Relaxed structures: P63/mmc AuSn(10-10) on Ibam SiSe2(110)

4 cells of AuSn(10-10) on 3 of SiSe2(110), with [2-423] along [1-13]; the film is strained by +1.7% and +1.2% in the plane and −1.9% along its normal. The learned potential PET-MAD placed the film on the substrate, for up to three pairs of terminations. DFT then relaxed up to 6 Å on each side of the interface, with the rest of the substrate held and the rest of the film rigid, and the same atoms of each slab alone.

The interface (32 Au, 48 Se, 24 Si and 32 Sn atoms), relaxed in r2SCAN+rVV10:
136
Lattice="-8.7762 -5.68 0 8.7762 -5.68 0 0 0 48" pbc="T T F"
Se -0.017 -7.787 7.1
Se -2.943 -2.107 7.1
Se 2.908 -2.107 7.1
Se -2.945 -5.8 8.44
Se 2.906 -5.8 8.44
Se -0.019 -0.119 8.44
Si -4.407 -7.507 8.824
Si -1.481 -7.507 8.823
Si 1.444 -7.507 8.824
Si 4.37 -7.507 8.823
Si -1.481 -1.827 8.824
Si 1.444 -1.827 8.823
Se -2.946 -9.222 9.176
Se 2.905 -9.222 9.176
Se -0.021 -3.542 9.176
Se -5.869 -7.226 10.552
Se -0.018 -7.226 10.552
Se 5.833 -7.226 10.552
Se 0 -11.023 12.221
Se -2.925 -5.343 12.221
Se 2.925 -5.343 12.221
Se -2.925 -8.992 13.486
Se 2.925 -8.992 13.486
Se 0 -3.312 13.486
Si -7.313 -5.006 13.942
Si -4.388 -5.006 13.942
Si -1.463 -5.006 13.942
Si 1.463 -5.006 13.942
Si 4.388 -5.006 13.942
Si 7.313 -5.006 13.942
Se -5.851 -6.699 14.398
Se 0 -6.699 14.398
Se 5.851 -6.699 14.398
Se 0 -10.349 15.663
Se -2.925 -4.669 15.663
Se 2.925 -4.669 15.663
Se -2.925 -8.52 17.319
Se 2.925 -8.52 17.319
Se 0 -2.84 17.319
Se -5.851 -6.489 18.585
Se 0 -6.489 18.585
Se 5.851 -6.489 18.585
Si -4.388 -8.183 19.041
Si -1.463 -8.183 19.041
Si 1.463 -8.183 19.041
Si 4.388 -8.183 19.041
Si -1.463 -2.503 19.041
Si 1.463 -2.503 19.041
Se 0 -9.877 19.497
Se -2.925 -4.196 19.497
Se 2.925 -4.196 19.497
Se -2.925 -7.846 20.762
Se 2.925 -7.846 20.762
Se 0 -2.166 20.762
Se -5.903 -6.023 22.387
Se -0.037 -6.013 22.41
Se 5.777 -6.015 22.408
Se -0.054 -9.696 23.794
Se -2.983 -4.016 23.798
Se 2.871 -4.006 23.836
Si -7.363 -5.736 24.122
Si -4.448 -5.738 24.127
Si -1.512 -5.729 24.13
Si 7.25 -5.729 24.128
Si 1.409 -5.729 24.16
Si 4.33 -5.733 24.158
Se -2.973 -7.449 24.505
Se -0.062 -1.77 24.489
Se 2.867 -7.438 24.592
Se -5.908 -5.456 25.864
Se -0.069 -5.438 25.883
Se 5.808 -5.442 25.881
Sn 0.518 -8.347 27.849
Sn -3.889 -8.278 27.917
Sn -3.863 -2.66 27.858
Sn 0.535 -2.587 27.932
Au -1.687 -9.71 29.049
Au -1.669 -6.879 29.02
Au 2.713 -6.884 28.97
Au -1.662 -4.034 29.037
Au 2.711 -4.047 29.022
Au -1.68 -1.195 29.042
Au -6.063 -6.86 29.117
Au -6.062 -4.027 29.1
Sn 0.525 -5.486 30.004
Sn 4.896 -5.478 30.009
Sn -8.276 -5.438 30.035
Sn -3.847 -5.446 30.029
Sn -1.675 -8.282 31.474
Sn 2.708 -8.253 31.472
Sn -1.685 -2.611 31.475
Sn 2.709 -2.633 31.482
Au 0.519 -9.714 32.575
Au -3.874 -6.849 32.565
Au 0.511 -6.842 32.56
Au 4.906 -6.843 32.562
Au -3.881 -4.035 32.573
Au 0.509 -4.04 32.573
Au 4.909 -4.039 32.573
Au 0.513 -1.171 32.566
Sn -6.068 -5.44 33.72
Sn -1.68 -5.44 33.72
Sn 2.708 -5.44 33.72
Sn 7.096 -5.44 33.72
Sn -3.874 -8.279 35.015
Sn 0.514 -8.279 35.015
Sn -3.874 -2.599 35.015
Sn 0.514 -2.599 35.015
Au -1.68 -9.7 36.209
Au -6.068 -6.859 36.209
Au -1.68 -6.859 36.209
Au 2.708 -6.859 36.209
Au -6.068 -4.02 36.209
Au -1.68 -4.02 36.209
Au 2.708 -4.02 36.209
Au -1.68 -1.179 36.209
Sn -8.262 -5.439 37.305
Sn -3.873 -5.439 37.305
Sn 0.515 -5.439 37.305
Sn 4.903 -5.439 37.305
Sn -1.664 -8.279 38.742
Sn 2.724 -8.279 38.742
Sn -1.664 -2.599 38.742
Sn 2.724 -2.599 38.742
Au 0.53 -9.693 39.787
Au -3.858 -6.87 39.783
Au 0.53 -6.87 39.783
Au 4.918 -6.87 39.783
Au -3.858 -4.013 39.787
Au 0.531 -4.013 39.787
Au 4.919 -4.013 39.787
Au 0.53 -1.19 39.783
Sn -6.051 -5.441 40.875
Sn -1.663 -5.441 40.875
Sn 2.725 -5.441 40.875
Sn 7.113 -5.441 40.875

The strained slab of P63/mmc AuSn(10-10) alone (32 Au and 32 Sn atoms), relaxed in r2SCAN+rVV10:
64
Lattice="-8.7762 -5.68 0 8.7762 -5.68 0 0 0 26.88" pbc="T T F"
Sn -3.876 -8.271 6.949
Sn 0.512 -8.271 6.949
Sn -3.876 -2.59 6.949
Sn 0.512 -2.59 6.949
Au -1.682 -9.69 8.104
Au -6.07 -6.851 8.103
Au -1.682 -6.851 8.103
Au 2.706 -6.851 8.103
Au -6.07 -4.01 8.104
Au -1.682 -4.01 8.104
Au 2.706 -4.01 8.104
Au -1.682 -1.171 8.103
Sn -8.264 -5.43 9.066
Sn -3.876 -5.43 9.066
Sn 0.512 -5.43 9.066
Sn 4.9 -5.43 9.066
Sn -1.687 -8.27 10.532
Sn 2.701 -8.27 10.532
Sn -1.687 -2.59 10.532
Sn 2.701 -2.59 10.532
Au 0.507 -9.706 11.629
Au -3.881 -6.833 11.629
Au 0.507 -6.833 11.629
Au 4.895 -6.833 11.629
Au -3.881 -4.026 11.629
Au 0.507 -4.026 11.629
Au 4.895 -4.026 11.629
Au 0.507 -1.153 11.629
Sn -6.076 -5.429 12.782
Sn -1.688 -5.429 12.782
Sn 2.7 -5.429 12.782
Sn 7.088 -5.429 12.782
Sn -3.882 -8.269 14.077
Sn 0.506 -8.269 14.077
Sn -3.882 -2.589 14.077
Sn 0.506 -2.589 14.077
Au -1.687 -9.69 15.271
Au -6.076 -6.849 15.271
Au -1.688 -6.849 15.271
Au 2.7 -6.849 15.271
Au -6.076 -4.01 15.271
Au -1.687 -4.01 15.271
Au 2.701 -4.01 15.271
Au -1.688 -1.169 15.271
Sn -8.269 -5.429 16.366
Sn -3.881 -5.429 16.366
Sn 0.507 -5.429 16.366
Sn 4.895 -5.429 16.366
Sn -1.671 -8.269 17.804
Sn 2.717 -8.269 17.804
Sn -1.671 -2.589 17.804
Sn 2.717 -2.589 17.804
Au 0.523 -9.682 18.849
Au -3.866 -6.86 18.845
Au 0.522 -6.86 18.845
Au 4.91 -6.86 18.845
Au -3.865 -4.002 18.849
Au 0.523 -4.002 18.849
Au 4.911 -4.002 18.849
Au 0.522 -1.18 18.845
Sn -6.058 -5.43 19.937
Sn -1.67 -5.43 19.937
Sn 2.718 -5.43 19.937
Sn 7.106 -5.43 19.937
